Relaxed surfaces of SrAlLiSb2 (P3m1)

Miller indices refer to the conventional cell with roughly a = 4.5 Å, c = 7.7 Å. A slab's termination, or an adsorbate's site, needn't be the most stable one. Unless it was free, the lattice is the bulk crystal's, which may come from another functional.

A (01-11) slab (4 Al, 4 Li, 8 Sb and 4 Sr atoms), relaxed in r2SCAN with the first 10 atoms held:
20
Lattice="4.5578 0 0 -2.2789 8.7583 0 0 0 27.9754" pbc="T T F"
Al 0 6.544 11.224
Sb 2.279 8.07 11.927
Sr 2.279 1.938 12.075
Sb 0 4.22 12.397
Li 2.279 5.493 13.228
Al 2.279 8.323 14.747
Sb 2.279 1.09 15.451
Sr 0 3.717 15.599
Sb 2.279 5.999 15.921
Li 0 7.272 16.752
Al 2.279 4.856 8.442
Sb 0 6.279 8.427
Sb 2.279 2.33 8.6
Sr 0 0.033 8.663
Li 0 3.527 9.733
Al 2.279 1.396 18.28
Sb 0 2.892 18.858
Sr 2.279 5.493 19.141
Sb 0 7.85 19.597
Li 0 0.476 20.251

A (11-20) slab (6 Al, 6 Li, 12 Sb and 6 Sr atoms), relaxed in r2SCAN:
30
Lattice="7.8184 0 0 0 7.8943 0 0 0 26.7945" pbc="T T F"
Sb 2.181 1.379 7.351
Li 2.944 6.601 7.589
Sr 0.062 3.913 7.787
Sb 5.735 6.544 7.819
Al 4.511 0.969 8.285
Sr 0.236 0.065 9.812
Li 2.802 2.668 9.884
Sb 2.047 5.277 9.853
Al 4.692 5.323 9.986
Sb 5.719 2.663 10.063
Sb 2.08 1.351 12.223
Li 2.817 6.593 12.219
Al 4.69 1.322 12.316
Sr 0.186 3.994 12.281
Sb 5.714 6.593 12.268
Sr 0.186 0.046 14.514
Sb 5.714 2.646 14.527
Al 4.69 5.269 14.478
Li 2.817 2.646 14.575
Sb 2.08 5.298 14.572
Sb 5.719 6.611 16.732
Al 4.692 1.375 16.809
Sb 2.047 1.33 16.941
Li 2.802 6.615 16.91
Sr 0.236 4.013 16.983
Al 4.511 4.916 18.509
Sb 5.735 2.597 18.975
Sr 0.062 7.86 19.008
Li 2.944 2.654 19.206
Sb 2.181 5.326 19.443

A (01-12) slab (6 Al, 6 Li, 12 Sb and 6 Sr atoms), relaxed in r2SCAN with the first 15 atoms held:
30
Lattice="4.5578 0 0 0 11.1108 0 0 0 31.5559" pbc="T T F"
Sb 0 5.196 12.328
Sr 2.279 2.93 12.746
Li 2.279 6.667 12.712
Al 2.279 9.833 13.255
Sb 0 0.392 13.439
Sb 2.279 8 15.105
Sr 0 5.735 15.523
Li 0 9.471 15.49
Al 0 1.527 16.033
Sb 2.279 3.196 16.216
Sb 0 10.805 17.883
Li 2.279 1.165 18.267
Sr 2.279 8.539 18.301
Al 2.279 4.331 18.81
Sb 0 6.001 18.994
Sb 0 6.141 8.028
Al 2.279 4.718 8.485
Sb 2.279 2.293 9.381
Sr 0 0.06 9.937
Li 0 3.766 9.958
Al 0 7.134 10.536
Sb 2.279 8.781 10.73
Sb 2.279 2.555 20.812
Sr 0 0.179 21.001
Li 0 4.152 21.14
Al 0 7.293 21.489
Sb 2.279 8.876 21.661
Sb 0 5.743 23.712
Sr 2.279 3.618 23.781
Li 2.279 7.196 23.783

A (11-22) slab (6 Al, 6 Li, 12 Sb and 6 Sr atoms), relaxed in r2SCAN with the first 12 atoms held:
30
Lattice="7.8943 0 0 0 9.05 0 0 0 27.0814" pbc="T T F"
Sb 1.316 3.793 11.506
Sb 2.631 8.543 11.638
Li 5.263 0.151 12.021
Sr 3.947 5.761 12.654
Al 2.631 1.742 12.949
Sb 5.263 2.645 13.475
Sb 6.579 7.395 13.606
Li 1.316 8.053 13.99
Sr 0 4.613 14.623
Al 6.579 0.595 14.918
Sb 1.316 1.497 15.444
Sb 2.631 6.247 15.575
Sb 2.732 2.025 7.459
Li 5.443 2.614 7.957
Sr 4.017 8.341 8.689
Al 3.09 3.57 9.384
Sb 6.658 0.701 9.573
Sb 5.31 5.007 9.663
Li 1.345 1.324 9.82
Sr 7.835 6.948 10.686
Al 6.586 2.922 10.929
Li 5.249 6.868 15.952
Sr 4.018 3.42 16.421
Al 2.519 8.523 16.911
Sb 5.162 0.358 17.348
Sb 6.563 5.052 17.835
Li 1.331 5.952 17.966
Al 6.935 7.574 18.275
Sr 7.722 2.069 18.377
Sb 1.321 8.384 19.322
